Relaxed crystal structures

PuC (I4/mmm), relaxed in r2SCAN:
{"group": "I4/mmm", "cell": {"a": 3.626, "c": 4.873}, "sites": [["Pu", "2a", 0, 0, 0], ["C", "2b", 0, 0, 0.5]]}

Pu3Hf6C5 (R-3m), relaxed in PBE:
{"group": "R-3m", "cell": {"a": 3.286, "c": 71.441}, "sites": [["C", "3a", 0, 0, 0], ["Hf", "6c", 0, 0, 0.3519], ["C", "6c", 0, 0, 0.2956], ["Hf", "6c", 0, 0, 0.0556], ["C", "6c", 0, 0, 0.4091], ["Hf", "6c", 0, 0, 0.2407], ["Pu", "6c", 0, 0, 0.1308], ["Pu", "3b", 0, 0, 0.5]]}

PuB2C2 (P4/mbm), relaxed in r2SCAN:
{"group": "P4/mbm", "cell": {"a": 5.357, "c": 3.712}, "sites": [["Pu", "2a", 0, 0, 0], ["B", "4h", 0.3637, 0.8637, 0.5], ["C", "4h", 0.1622, 0.6622, 0.5]]}
